Relaxed point defects in SiO2 (Pm-3m)

Each is one defect in a periodic cell, named by the atoms that it adds and removes. Nearby atoms may have rearranged, and its site needn't be the most stable one. Unless it was free, the lattice is the bulk crystal's, which may come from another functional.

Pd in place of one Si atom (O48PdSi23, charge -2), loosely relaxed in r2SCAN:
72
Lattice="11.9094 0 0 0 11.9094 0 0 0 11.9094" pbc="T T T"
Si 4.462 2.22 0.038
O 3.566 3.545 0.022
O 8.518 3.514 0.049
Si 2.226 7.524 0.029
Si 9.766 7.53 0.082
O 2.669 5.978 0.208
Si 9.82 4.448 0.309
O 9.316 6.002 0.387
O 1.214 3.932 1.115
O 4.313 10.711 1.149
O 7.786 1.265 1.218
O 1.406 8.087 1.3
O 10.678 8.097 1.291
O 4.326 1.389 1.418
O 7.797 10.537 1.37
O 10.569 3.969 1.658
O 0.101 6.015 2.144
Si 0.086 7.597 2.115
Si 7.63 0.004 2.227
Si 4.55 11.906 2.232
Si 0.148 4.389 2.278
O 6.095 11.899 2.778
O 8.749 0.125 3.38
O 1.372 1.159 3.358
O 3.57 11.681 3.463
O 0.103 8.198 3.592
O 0.572 3.974 3.725
O 1.28 10.466 4.038
O 10.414 10.154 4.068
Si 2.082 11.9 4.157
Si 11.901 9.579 4.425
Pd 0.066 2.198 4.5
Si 9.834 11.612 4.555
O 11.139 0.472 5.032
O 2.465 0.132 5.773
O 8.931 11.527 5.924
O 0.034 9.182 6
O 11.183 3.122 6.134
Si 2.005 0.206 7.321
Si 11.537 2.293 7.429
Si 9.555 11.767 7.409
O 1.083 1.505 7.549
Si 11.874 9.749 7.505
O 10.377 1.183 7.776
O 10.46 10.468 7.794
O 1.194 10.767 7.758
O 3.316 0.23 8.341
O 8.247 11.781 8.353
O 0.072 8.494 8.513
O 11.595 3.284 8.737
O 11.881 5.914 9.112
O 5.849 0.16 9.254
Si 4.272 0.096 9.638
Si 7.413 0.075 9.682
Si 0.003 7.422 9.695
Si 0.016 4.424 9.78
O 1.502 4.261 10.436
O 4.06 10.588 10.42
O 7.858 1.415 10.484
O 1.319 7.632 10.609
O 10.583 7.639 10.598
O 3.999 1.299 10.692
O 7.726 10.728 10.653
O 10.822 4.368 10.962
O 6.008 2.701 11.798
O 3.527 8.455 11.802
O 8.454 8.451 11.841
O 5.977 9.214 11.775
Si 4.452 9.762 11.766
Si 7.558 2.23 11.854
Si 2.216 4.425 11.888
Si 7.502 9.739 11.904

Pd in place of one Si atom (O48PdSi23, atomic moments summing to 1.8 μB), loosely relaxed in r2SCAN:
72
Lattice="11.9094 0 0 0 11.9094 0 0 0 11.9094" pbc="T T T"
O 3.437 3.509 0.046
O 8.35 3.541 0.041
Si 7.473 2.201 0.056
O 9.315 5.967 0.136
Si 2.157 7.519 0.082
Si 2.144 4.437 0.252
O 2.599 5.986 0.373
O 4.11 1.238 1.182
O 10.661 3.941 1.174
O 10.559 8.061 1.23
O 7.662 10.695 1.18
O 1.294 8.075 1.34
O 4.065 10.508 1.382
O 7.666 1.394 1.451
O 1.356 3.955 1.603
Si 11.845 7.62 2.096
Si 11.818 4.434 2.181
O 11.834 6.029 2.236
Si 4.306 11.896 2.181
Si 7.368 11.903 2.213
O 5.83 11.892 2.739
O 3.223 0.148 3.376
O 10.475 1.21 3.508
O 8.323 11.71 3.492
O 11.753 8.247 3.564
O 11.479 3.927 3.698
O 1.436 10.246 4.037
O 10.651 10.548 4.087
Si 9.724 11.858 4.267
Pd 11.844 2.191 4.369
Si 11.908 9.584 4.426
Si 2.168 11.611 4.51
O 0.915 0.674 4.918
O 9.417 0.176 5.845
O 2.93 11.515 5.931
O 0.005 9.212 5.99
O 0.373 3.045 6.059
Si 9.854 0.118 7.413
Si 2.368 11.779 7.437
Si 0.319 2.23 7.48
Si 0.018 9.728 7.516
O 10.867 1.359 7.637
O 1.615 1.282 7.686
O 1.35 10.584 7.824
O 10.612 10.64 7.756
O 8.566 0.208 8.391
O 3.674 11.749 8.351
O 0.016 8.445 8.468
O 0.302 3.346 8.634
O 11.893 5.906 9.139
O 6.06 0.138 9.302
Si 4.495 0.062 9.698
Si 7.625 0.063 9.7
Si 11.885 7.424 9.694
Si 11.904 4.419 9.776
O 4.033 1.425 10.45
O 10.46 4.145 10.469
O 10.532 7.722 10.526
O 7.865 10.556 10.457
O 7.946 1.268 10.73
O 1.263 7.606 10.651
O 4.159 10.734 10.674
O 1.139 4.315 10.909
Si 4.371 2.21 11.828
O 5.926 2.641 11.804
O 3.458 8.433 11.803
O 5.927 9.24 11.816
Si 7.461 9.737 11.802
Si 9.693 4.405 11.874
Si 9.687 7.532 11.885
O 8.354 8.413 11.858
Si 4.394 9.727 11.906

Pd in place of one Si atom (O48PdSi23, charge +2), loosely relaxed in r2SCAN:
72
Lattice="11.9094 0 0 0 11.9094 0 0 0 11.9094" pbc="T T T"
O 2.622 6.043 0.017
Si 2.154 7.582 0.01
Si 7.594 2.132 0.105
O 6.073 2.657 0.063
O 8.604 3.366 0.065
Si 9.682 7.446 0.073
O 8.337 8.317 0.091
Si 9.841 4.352 0.234
O 9.332 5.88 0.295
O 1.336 4.029 1.053
O 4.065 10.712 1.149
O 7.697 10.579 1.249
O 4.097 1.438 1.302
O 10.668 7.901 1.28
O 1.397 7.994 1.382
O 7.859 1.288 1.464
O 10.663 3.957 1.6
Si 4.354 0.063 2.107
Si 0.215 4.424 2.122
Si 0.062 7.565 2.176
Si 7.428 11.832 2.219
O 0.163 5.981 2.458
O 5.874 11.908 2.636
O 3.374 0.007 3.378
O 0.672 3.688 3.516
O 11.874 8.293 3.596
O 8.304 11.65 3.552
O 1.053 1.049 3.736
O 10.694 10.609 3.975
O 1.39 10.395 4.207
Si 2.118 11.816 4.343
Pd 11.731 2.274 4.432
Si 11.896 9.63 4.463
Si 9.58 11.633 4.49
O 10.169 1.285 4.554
O 2.521 0.215 5.859
O 11.725 9.322 6.027
O 9.191 11.408 6.029
O 11.851 3.093 6.091
Si 2.161 0.073 7.438
O 10.436 1.344 7.482
Si 11.768 2.222 7.53
Si 9.684 11.816 7.523
Si 0.021 9.753 7.569
O 1.16 1.32 7.731
O 1.408 10.583 7.72
O 10.718 10.709 8.054
O 3.483 0.206 8.325
O 8.41 0.032 8.449
O 11.903 8.44 8.464
O 11.694 3.41 8.574
O 11.885 5.949 9.206
O 5.966 11.907 9.253
Si 4.403 0.097 9.638
Si 11.806 7.478 9.728
Si 7.501 11.851 9.749
Si 0.067 4.449 9.772
O 1.545 4.174 10.367
O 4.005 10.667 10.449
O 7.847 10.475 10.53
O 4.191 1.386 10.586
O 10.434 7.669 10.565
O 7.832 1.174 10.737
O 1.136 7.807 10.698
O 10.873 4.203 10.915
O 3.675 3.645 11.824
Si 2.318 4.477 11.758
O 3.438 8.498 11.763
O 5.886 9.298 11.763
Si 4.353 9.79 11.762
Si 4.506 2.286 11.891
Si 7.456 9.645 11.864

Pd in place of one Si atom (O48PdSi23, charge -4), loosely relaxed in r2SCAN:
72
Lattice="11.9094 0 0 0 11.9094 0 0 0 11.9094" pbc="T T T"
O 5.963 2.554 0.029
Si 4.454 9.661 0.025
Si 4.377 2.149 0.083
Si 7.542 2.127 0.145
O 8.464 3.443 0.117
O 3.477 3.474 0.094
Si 2.11 4.398 0.097
Si 9.79 4.413 0.08
O 2.663 5.959 0.094
Si 7.514 9.674 0.054
O 5.983 9.182 0.312
O 1.256 8.144 0.936
O 1.125 4.103 1.266
O 10.569 7.743 1.268
O 3.846 10.491 1.265
O 8.033 10.575 1.279
O 4.094 1.209 1.366
O 10.577 4.487 1.423
O 7.727 1.259 1.492
Si 0.115 7.676 2.031
Si 4.315 11.747 2.216
Si 7.498 11.761 2.284
O 5.9 11.558 2.417
O 0.475 6.214 2.461
Si 11.842 4.584 2.605
O 0.115 8.789 3.193
O 10.159 1.255 3.529
O 3.584 11.649 3.618
O 8.094 11.554 3.745
O 1.943 1.725 3.869
O 10.944 4.699 3.979
Pd 0.398 3.127 4.178
O 1.168 10.986 4.214
Si 11.892 9.919 4.344
O 10.43 10.563 4.315
Si 9.601 0.099 4.37
Si 2.232 0.318 4.437
O 0.133 9.158 5.795
O 2.686 0.17 6.038
O 9.252 0.23 6.012
O 0.108 1.811 6.102
Si 0.04 9.642 7.329
Si 9.766 11.903 7.509
Si 0.054 1.928 7.639
O 10.606 10.501 7.604
Si 2.204 11.887 7.557
O 1.364 10.491 7.715
O 10.614 1.157 8.235
O 1.38 1.151 8.296
O 11.898 8.317 8.261
O 0.024 3.37 8.432
O 3.554 11.716 8.46
O 8.46 11.736 8.484
O 6.006 0.264 9.227
O 11.736 5.846 9.214
Si 0.019 7.402 9.578
Si 4.483 0.029 9.731
Si 0.016 4.299 9.725
Si 7.518 0 9.754
O 1.457 7.602 10.302
O 1.423 4.186 10.523
O 4.036 1.288 10.645
O 10.723 7.865 10.563
O 7.538 10.522 10.588
O 4.459 10.587 10.616
O 10.674 3.94 10.696
O 7.925 1.209 10.754
O 9.247 5.934 11.628
O 3.576 8.354 11.642
Si 2.216 7.48 11.736
Si 9.766 7.453 11.815
O 8.447 8.386 11.777

Pd in place of one Si atom (O48PdSi23, charge -3, atomic moments summing to 1 μB), loosely relaxed in r2SCAN:
72
Lattice="11.9094 0 0 0 11.9094 0 0 0 11.9094" pbc="T T T"
O 8.513 3.526 0.039
Si 2.2 4.409 0.041
Si 9.758 7.539 0.049
Si 4.456 2.202 0.107
O 3.558 3.53 0.124
O 2.644 5.978 0.207
Si 9.804 4.476 0.342
O 9.271 6.029 0.394
O 7.853 1.236 1.177
O 1.178 3.941 1.157
O 1.373 8.165 1.176
O 4.269 10.622 1.217
O 10.618 8.203 1.25
O 7.868 10.512 1.326
O 4.302 1.309 1.443
O 10.524 4.01 1.7
O 0.023 6.102 1.889
Si 0.06 7.675 2.014
Si 7.673 11.886 2.189
Si 0.111 4.501 2.29
Si 4.557 11.836 2.276
O 6.136 11.858 2.716
O 8.754 0.096 3.359
O 1.607 1.184 3.37
O 0.151 8.232 3.504
O 3.692 11.561 3.58
O 0.547 4.319 3.757
O 10.401 10.108 4.016
O 1.306 10.478 4.049
Si 2.159 11.897 4.195
Si 0.002 9.597 4.383
Pd 0.103 2.345 4.52
Si 9.842 11.576 4.54
O 11.125 0.412 5.034
O 2.499 0.083 5.835
O 8.891 11.49 5.894
O 0.019 9.16 5.955
O 11.18 3.299 6.351
Si 1.971 0.175 7.352
Si 9.543 11.756 7.364
Si 11.523 2.306 7.49
Si 11.844 9.714 7.465
O 1.056 1.463 7.607
O 10.357 1.161 7.764
O 10.428 10.436 7.759
O 1.172 10.712 7.767
O 8.221 11.794 8.317
O 3.27 0.212 8.401
O 0.012 8.426 8.45
O 11.598 3.138 8.928
O 0.01 5.842 9.113
O 5.819 0.121 9.235
Si 7.391 0.095 9.645
Si 0.022 7.367 9.649
Si 4.252 0.104 9.67
Si 0.028 4.371 9.84
O 7.774 1.46 10.443
O 1.522 4.218 10.488
O 1.373 7.637 10.509
O 4.027 10.616 10.483
O 10.627 7.572 10.594
O 7.744 10.763 10.623
O 4.035 1.335 10.707
O 10.826 4.418 11.014
O 8.444 8.447 11.723
O 3.571 8.404 11.766
O 5.988 9.259 11.755
Si 4.445 9.749 11.791
Si 7.555 2.235 11.855
O 6.002 2.704 11.9
Si 2.226 7.522 11.877
Si 7.525 9.753 11.854

Pd in place of one Si atom (O48PdSi23, charge -1, atomic moments summing to 0.9 μB), loosely relaxed in r2SCAN:
72
Lattice="11.9094 0 0 0 11.9094 0 0 0 11.9094" pbc="T T T"
O 3.416 3.512 0.047
O 8.347 3.547 0.048
Si 4.392 9.736 0
Si 7.456 2.217 0.056
O 9.305 5.972 0.148
Si 2.148 7.523 0.079
Si 2.119 4.444 0.283
O 2.602 5.995 0.379
O 10.694 3.933 1.134
O 4.126 1.233 1.174
O 10.542 8.091 1.231
O 7.628 10.696 1.185
O 1.272 8.1 1.313
O 7.601 1.392 1.443
O 4.076 10.512 1.387
O 1.354 3.967 1.631
Si 11.834 7.621 2.088
Si 11.792 4.423 2.234
O 11.82 6.036 2.157
Si 4.282 11.903 2.203
Si 7.355 11.905 2.235
O 5.811 11.891 2.769
O 3.164 0.155 3.36
O 8.34 11.71 3.483
O 10.447 1.285 3.583
O 11.759 8.233 3.562
O 11.427 3.983 3.706
O 1.488 10.173 4.042
O 10.66 10.539 4.016
Si 9.771 11.882 4.249
Pd 0.004 2.228 4.433
Si 0.006 9.595 4.404
Si 2.11 11.604 4.525
O 0.812 0.526 4.97
O 9.42 0.077 5.847
O 2.973 11.507 5.907
O 11.872 9.22 5.976
O 0.512 3.076 6.109
Si 9.884 0.122 7.399
Si 2.382 11.759 7.4
Si 0.351 2.229 7.473
Si 0.034 9.724 7.504
O 10.864 1.39 7.588
O 1.612 1.235 7.702
O 1.403 10.527 7.79
O 10.668 10.672 7.813
O 3.68 11.744 8.344
O 8.589 0.214 8.394
O 0.012 8.434 8.458
O 0.326 3.283 8.701
O 11.904 5.886 9.125
O 6.064 0.146 9.292
Si 4.494 0.071 9.688
Si 7.633 0.078 9.69
Si 11.894 7.406 9.68
Si 11.899 4.4 9.783
O 4.042 1.437 10.443
O 10.431 4.168 10.444
O 10.548 7.697 10.529
O 7.86 10.573 10.459
O 1.284 7.595 10.624
O 7.932 1.285 10.727
O 4.162 10.748 10.678
O 1.115 4.339 10.937
Si 4.362 2.221 11.828
O 5.913 2.679 11.791
O 3.45 8.445 11.803
O 8.358 8.424 11.829
O 5.922 9.234 11.801
Si 7.455 9.746 11.799
Si 9.703 4.406 11.879
Si 9.689 7.533 11.888

Pd in place of one Si atom (O48PdSi23, charge +1, atomic moments summing to 0.9 μB), loosely relaxed in r2SCAN:
72
Lattice="11.9094 0 0 0 11.9094 0 0 0 11.9094" pbc="T T T"
Si 7.487 2.206 0.039
O 8.357 3.547 0.025
Si 4.391 9.726 0
O 3.473 3.528 0.069
O 9.345 5.966 0.149
Si 2.158 7.531 0.075
Si 2.167 4.432 0.214
O 2.572 5.987 0.346
O 4.112 1.253 1.211
O 10.644 3.93 1.21
O 10.578 8.088 1.193
O 7.72 10.665 1.195
O 1.317 8.094 1.347
O 7.724 1.386 1.42
O 4.069 10.512 1.385
O 1.349 3.957 1.564
Si 11.836 4.478 2.13
Si 11.852 7.658 2.072
O 11.833 6.059 2.222
Si 4.354 11.893 2.171
Si 7.414 11.902 2.178
O 5.883 11.889 2.709
O 3.312 0.131 3.407
O 11.744 8.284 3.54
O 8.382 11.755 3.468
O 10.392 1.346 3.679
O 11.561 3.974 3.694
O 1.474 10.248 4.045
O 10.74 10.641 4.062
Pd 11.889 2.231 4.323
Si 9.721 11.851 4.326
Si 0.024 9.599 4.419
Si 2.246 11.584 4.499
O 0.97 0.709 4.803
O 9.399 0.109 5.887
O 0.172 2.994 6.046
O 11.903 9.234 5.978
O 2.914 11.522 5.957
Si 9.8 0.04 7.464
Si 0.225 2.164 7.504
Si 0.003 9.702 7.522
Si 2.338 11.775 7.46
O 1.555 1.277 7.627
O 10.8 1.295 7.698
O 1.315 10.589 7.836
O 10.576 10.577 7.799
O 8.501 0.167 8.39
O 0.033 8.403 8.438
O 3.623 11.801 8.386
O 0.24 3.363 8.559
O 11.908 5.892 9.145
O 6.025 0.117 9.319
Si 7.585 0.048 9.716
Si 4.467 0.068 9.727
Si 11.881 7.417 9.69
Si 0.006 4.409 9.767
O 4.032 1.434 10.484
O 10.499 4.128 10.502
O 10.514 7.715 10.494
O 7.859 10.557 10.478
O 7.932 1.278 10.703
O 1.24 7.623 10.663
O 4.124 10.731 10.683
O 1.192 4.229 10.849
O 5.94 2.642 11.832
O 3.466 8.427 11.798
O 8.342 8.386 11.85
O 5.927 9.262 11.832
Si 7.468 9.722 11.811
Si 4.388 2.217 11.852
Si 9.695 4.406 11.882
Si 9.688 7.534 11.867
